Relaxed structures: amorphous Fe81B12Si7

A learned potential made each cell by melting and quenching, and DFT then relaxed it at 0 K.

A cell of the glass, with its volume free (12 B, 81 Fe and 7 Si atoms), relaxed in r2SCAN:
100
Lattice="10.362 0 0 0 10.362 0 0 0 10.362" pbc="T T T"
Fe 9.081 1.587 0.119
Fe 3.782 3.591 0.324
Fe 10.238 9.628 0.339
Fe 1.641 1.91 0.373
Fe 1.418 4.756 0.472
Fe 8.538 7.984 0.487
Fe 9.291 5.468 0.721
B 5.616 0.202 0.901
B 9.028 3.513 0.875
Fe 7.772 0.065 1.219
Fe 5.836 2.418 1.155
Fe 6.644 6.727 1.204
Fe 0.35 7.318 1.437
Fe 3.785 1.133 1.496
Fe 3.368 5.84 1.527
Fe 2.091 9.839 1.542
Fe 4.453 8.822 1.769
Fe 7.237 4.498 1.889
Fe 0.216 3.035 1.973
Fe 8.088 2.281 2.199
Fe 10.072 0.57 2.258
Fe 2.724 3.505 2.333
Fe 6.796 8.746 2.516
B 0.57 8.986 2.546
Si 5.071 4.046 2.84
Fe 0.941 5.407 2.788
Fe 8.615 6.601 2.818
Fe 5.847 0.601 2.926
Fe 2.514 7.793 2.89
Si 1.764 1.414 2.97
Fe 5.107 6.584 3.056
B 8.022 0.498 3.217
Fe 9.044 8.982 3.254
Fe 9.201 4.181 3.674
Fe 3.386 10.245 3.69
Fe 3.254 5.217 4.143
Fe 0.44 7.384 4.098
Fe 9.572 1.695 4.25
Fe 3.86 2.339 4.247
Fe 1.252 3.383 4.173
Fe 6.831 5.303 4.21
Fe 5.057 8.68 4.215
Fe 6.854 2.42 4.253
Fe 1.036 9.68 4.502
Si 7.347 7.734 4.609
Fe 7.545 10.251 5.101
Si 5.317 0.527 5.223
Fe 2.791 7.793 5.288
Fe 1.743 1.4 5.434
Fe 1.088 5.378 5.398
Fe 9.148 6.1 5.39
Si 4.999 6.618 5.483
Fe 7.982 3.875 5.832
Fe 5.181 4.211 5.804
B 8.278 1.745 5.966
Fe 9.194 8.639 5.999
Fe 3.413 9.948 6.037
Si 2.643 3.619 6.085
Fe 0.018 3.164 6.3
Fe 9.968 0.64 6.413
Fe 5.985 8.585 6.436
Fe 7.192 6.28 6.606
Fe 6.349 2.046 6.741
Fe 3.978 1.825 6.77
Fe 3.151 5.868 6.755
Fe 0.735 7.262 6.765
Fe 1.379 9.614 7.127
B 9.06 7 7.533
Fe 7.871 0.163 7.562
Fe 9.161 4.909 7.779
Fe 5.329 10.337 7.802
Fe 1.842 1.988 7.897
Fe 8.581 2.487 7.949
Fe 6.587 4.185 7.891
Fe 1.365 4.691 7.897
Fe 3.367 8.223 7.913
B 3.231 0.168 8.005
Fe 5.22 6.297 7.955
Fe 4.08 3.827 8.105
B 1.909 6.755 8.276
Fe 7.497 8.269 8.277
Fe 9.825 8.818 8.436
B 5.378 8.364 8.527
Si 10.268 0.842 8.701
Fe 0.089 6.51 9.25
Fe 4.043 1.643 9.308
B 2.277 3.477 9.318
Fe 7.598 6.114 9.274
Fe 0 3.389 9.431
Fe 3.141 5.661 9.351
Fe 1.868 10.139 9.443
Fe 6.712 1.177 9.526
B 5.591 3.05 9.481
B 8.339 9.851 9.619
Fe 7.64 3.606 9.893
Fe 4.164 9.673 9.874
Fe 4.708 7.263 10.172
Fe 2.175 7.826 10.203
Fe 6.426 8.957 10.239
Fe 5.584 4.985 10.254

A cell of the glass, with its volume free (12 B, 81 Fe and 7 Si atoms), relaxed in r2SCAN:
100
Lattice="10.3843 0 0 0 10.3843 0 0 0 10.3843" pbc="T T T"
Fe 2.391 2.236 0.202
Fe 9.476 5.278 0.201
Fe 4.834 3.111 0.325
B 7.361 9.917 0.254
Fe 3.611 7.263 0.404
Fe 6.042 8.315 0.81
B 8.115 6.969 0.878
Fe 5.917 0.745 1.027
Fe 9.462 3.044 1.007
Fe 5.396 5.45 1.005
Si 2.262 0.015 1.154
Fe 0.19 9.656 1.285
Fe 8.572 0.965 1.488
B 3.115 3.689 1.451
Fe 1.16 4.376 1.599
Fe 8.375 8.91 1.772
Fe 7.824 4.882 1.891
Fe 1.558 7.679 1.94
Fe 3.869 1.694 2.077
Fe 6.422 2.877 2.215
Fe 0.869 1.598 2.272
Fe 3.142 5.618 2.288
Fe 9.684 6.771 2.269
Fe 4.035 9.496 2.433
B 4.444 3.817 2.502
B 9.752 4.727 2.463
Fe 7.099 6.961 2.64
Si 4.831 7.284 2.73
B 10.181 8.669 2.962
B 5.318 0.79 3.198
Fe 6.337 9.296 3.155
Fe 2.388 3.177 3.432
Fe 9.419 2.942 3.466
Fe 5.891 5.037 3.478
Fe 9.703 0.224 3.643
Fe 7.394 1.163 3.615
Fe 1.637 9.628 3.554
Fe 0.947 5.405 3.791
Fe 2.896 7.342 4.072
Fe 4.993 2.727 4.184
Fe 8.536 5.484 4.213
Fe 8.482 8.338 4.21
Fe 3.325 0.777 4.315
Fe 0.408 7.651 4.636
Fe 3.604 4.946 4.688
Fe 0.793 1.803 4.939
Fe 7.321 3.302 4.944
Fe 4.502 9.048 4.894
Fe 6.254 7.171 4.957
B 6.665 9.13 5.121
B 8.982 1.731 5.18
Fe 5.795 0.724 5.349
Fe 8.137 10.307 5.617
Si 1.462 4.008 5.665
Fe 3.226 2.52 5.88
Fe 5.753 5.025 5.89
Fe 0.026 9.655 5.922
Fe 1.978 6.283 6.032
Si 9.942 5.966 6.062
Fe 2.314 8.655 6.118
Fe 9.51 3.562 6.16
Si 2.022 0.558 6.553
Fe 4.409 6.97 6.557
Fe 8.567 8.028 6.64
Fe 5.417 2.883 6.66
Fe 7.584 1.768 6.976
Fe 6.167 8.937 7.04
Fe 9.91 1.223 7.206
Fe 3.304 4.63 7.16
Fe 4.431 0.699 7.322
Si 6.807 6.61 7.409
Fe 7.467 4.272 7.455
Fe 0.611 7.606 7.602
B 8.238 10.046 7.601
Fe 1.397 2.649 7.721
Fe 0.91 5.05 7.91
Fe 3.675 8.95 8.016
Fe 9.081 6.111 8.302
Fe 2.867 6.72 8.402
Fe 3.693 2.72 8.516
Fe 5.322 4.838 8.64
Fe 10.137 9.613 8.564
Fe 9.187 3.184 8.704
Fe 6.101 2.251 8.853
Fe 2.432 0.508 8.962
Fe 7.803 8.46 9.046
Fe 5.308 7.472 9.06
Fe 6.013 10.166 9.055
Fe 8.16 0.977 9.301
B 4.452 1.223 9.748
Si 0.807 3.717 9.799
Fe 7.18 5.994 9.789
Fe 1.735 8.681 9.782
Fe 3.094 4.714 9.921
Fe 0.142 1.223 10.017
Fe 1.288 6.256 10.244
Fe 9.799 7.731 10.206
Fe 7.263 3.562 10.328
B 9.085 9.82 10.345
Fe 4.077 9.67 10.357

A cell of the glass, with its volume free (12 B, 81 Fe and 7 Si atoms), relaxed in r2SCAN:
100
Lattice="10.3661 0 0 0 10.3661 0 0 0 10.3661" pbc="T T T"
Fe 3.27 9.666 0.229
Fe 2.952 5.464 0.353
Si 1.695 7.529 0.39
Fe 7.929 6.356 0.53
B 6.309 7.6 0.518
Fe 0.007 5.316 0.582
Fe 7.724 9.138 0.572
Fe 4.942 3.647 0.757
Fe 9.702 0.061 0.933
Fe 1.619 1.159 1.045
Fe 9.708 2.732 1.083
B 6.732 4.679 1.133
Fe 5.247 9.112 1.437
Fe 7.113 2.553 1.506
Si 2.904 3.006 1.654
Fe 4.536 1.251 1.797
Fe 5.527 6.217 1.843
Fe 3.326 7.685 2.079
Fe 9.613 7.339 2.152
Fe 1.213 9.283 2.176
Si 6.832 0.166 2.337
B 3.45 9.838 2.345
Fe 1.386 6.203 2.478
Fe 7.211 7.907 2.549
Fe 3.572 5.104 2.63
Fe 8.195 5.264 2.608
B 8.513 1.358 2.666
Fe 0.882 3.67 2.67
Fe 0.124 1.323 2.955
Fe 6.132 4.104 3.08
Fe 9.095 9.505 3.247
Fe 2.449 1.111 3.336
Fe 4.071 2.849 3.731
B 6.522 6.247 3.729
Fe 5.075 7.984 3.736
Fe 8.797 3.165 3.787
Fe 4.8 0.184 3.95
Fe 6.621 1.855 4.042
Fe 2.772 9.156 4.139
Fe 0.481 7.77 4.205
Fe 10.15 5.2 4.323
Si 3.003 6.893 4.362
Fe 2.21 4.59 4.495
Fe 8.414 7.165 4.487
Fe 4.766 5.31 4.648
Fe 6.961 9.502 4.644
Si 0.743 10.185 4.673
Fe 9.006 1.04 4.887
B 5.572 3.514 5.126
Fe 0.874 2.461 5.156
Fe 7.372 4.922 5.219
B 4.855 1.917 5.407
B 1.411 6.187 5.473
Fe 2.939 0.808 5.697
Fe 5.971 7.008 5.683
Fe 9.298 9.083 5.976
Fe 3.416 3.369 6.054
Fe 5.577 0.31 6.241
Fe 1.751 8.218 6.201
Fe 4.227 8.698 6.165
B 7.742 0.342 6.293
Fe 7.05 2.627 6.333
Fe 9.299 3.708 6.342
Fe 10.026 6.391 6.372
Fe 3.267 6.041 6.683
Fe 1.194 4.51 6.802
Si 7.957 7.026 6.885
Fe 0.778 0.039 7.07
Fe 5.317 4.559 7.056
Fe 6.886 9.006 7.145
Fe 9.295 1.498 7.292
Fe 4.547 1.913 7.638
Fe 1.826 2.308 7.646
Fe 7.476 4.933 7.853
Fe 5.26 7.103 7.872
Fe 3.026 0.008 8.013
Fe 6.92 1.023 8.037
Si 0.224 8.065 7.965
B 8.096 2.927 8.207
Fe 2.812 8.021 8.402
Fe 9.109 9.816 8.629
Fe 3.538 3.993 8.665
Fe 9.393 6.034 8.721
Fe 10.043 3.656 8.756
Fe 1.482 5.937 8.76
B 3.717 6.051 8.772
Fe 5.097 9.493 8.765
Fe 6.112 3.073 9.059
Fe 7.305 7.656 9.05
B 7.119 9.803 9.162
Fe 0.37 1.396 9.347
Fe 1.119 9.585 9.645
Fe 5.734 5.522 9.728
Fe 3.463 1.714 9.823
Fe 8.297 1.524 9.853
Fe 1.571 3.48 10.146
Fe 8.107 4.073 10.151
Fe 4.342 7.485 10.189
Fe 9.767 7.946 10.196
Fe 5.894 0.864 10.3

A cell of the glass, with its volume free (12 B, 81 Fe and 7 Si atoms), relaxed in r2SCAN:
100
Lattice="10.3717 0 0 0 10.3717 0 0 0 10.3717" pbc="T T T"
Fe 7.804 4.933 0.317
Fe 6.827 1.118 0.434
Fe 9.033 2.827 0.357
Fe 3.729 3.49 0.399
Fe 2.071 5.596 0.354
Fe 9.914 9.365 0.511
Fe 5.906 6.463 0.655
Fe 4.395 1.075 0.825
B 0.128 1.201 0.783
Fe 3.497 7.45 0.789
Fe 2.155 1.557 1.334
Fe 5.959 3.281 1.287
Fe 5.268 9.252 1.345
Fe 2.122 9.428 1.29
Fe 0.59 7.346 1.354
Fe 10.057 5.003 1.523
Fe 8.105 7.357 1.56
Fe 8.736 0.729 1.806
B 7.039 9.913 1.99
Fe 2.133 3.924 2.094
Fe 4.432 5.134 2.217
Fe 0.11 2.69 2.336
Fe 7.986 3.013 2.412
Si 3.951 2.636 2.733
Fe 5.917 1.191 2.823
Fe 7.288 5.267 2.849
Fe 2.148 6.244 2.768
Si 9.769 8.65 2.85
Si 3.759 8.366 2.892
Fe 0.521 0.352 2.967
Fe 5.74 7.135 2.973
Fe 3.245 0.322 3.133
B 0.919 4.633 3.47
Fe 9.8 6.403 3.543
Fe 1.607 8.379 3.774
Fe 8.257 10.073 3.813
Fe 5.94 9.431 3.942
Fe 9.151 1.872 4.139
Fe 5.763 3.498 4.086
Si 7.787 7.604 4.212
Fe 1.619 2.424 4.315
B 5.437 5.525 4.252
B 7.731 3.387 4.388
Fe 3.235 4.398 4.394
Fe 9.645 4.194 4.496
Fe 3.807 6.8 4.657
Fe 4.325 1.609 4.957
Fe 1.223 6.114 5.023
Fe 6.991 1.365 5.115
Fe 3.856 9.295 5.08
Fe 1.674 0.047 5.156
Fe 7.558 5.346 5.263
Fe 10.027 8.392 5.342
B 10.176 2.558 5.798
B 9.673 5.884 5.799
Fe 5.89 7.267 5.828
Fe 7.721 9.299 5.911
Fe 9.587 0.503 5.967
Fe 4.967 4.652 6.13
Fe 2.203 8.1 6.223
Fe 8.117 3.117 6.435
Fe 5.602 10.288 6.397
Fe 3.095 3.013 6.542
Fe 0.777 4.222 6.493
Fe 2.891 5.822 6.709
Fe 8.277 7.112 6.817
Fe 1.212 1.617 6.951
Fe 3.32 0.394 7.11
Fe 0.41 6.993 7.315
Fe 5.417 2.423 7.394
Fe 4.272 8.479 7.398
Si 0.968 9.6 7.374
Si 6.828 4.892 7.524
Fe 7.681 0.801 7.589
Fe 9.075 5.075 7.809
B 9.9 0.672 7.934
Fe 6.67 8.722 7.922
Fe 9.858 2.77 8.216
B 1.659 3.145 8.192
Fe 5.072 6.33 8.165
Fe 9.157 9.003 8.288
Fe 3.311 4.426 8.608
Fe 0.998 5.121 8.685
Fe 2.955 7.028 8.831
Fe 5.408 0.339 8.863
Fe 3.25 1.917 8.982
Fe 7.321 2.803 8.991
Fe 7.303 6.78 9.091
Fe 1.103 0.668 9.362
Fe 5.653 4.458 9.507
Fe 1.116 8.273 9.469
Fe 3.185 9.688 9.492
Si 5.155 8.285 9.609
Fe 8.962 0.775 9.676
B 5.318 2.356 9.727
B 9.702 4.473 9.759
Fe 9.591 6.707 9.839
B 4.094 5.612 10.217
Fe 1.109 3.209 10.265
Fe 7.399 9.139 10.289
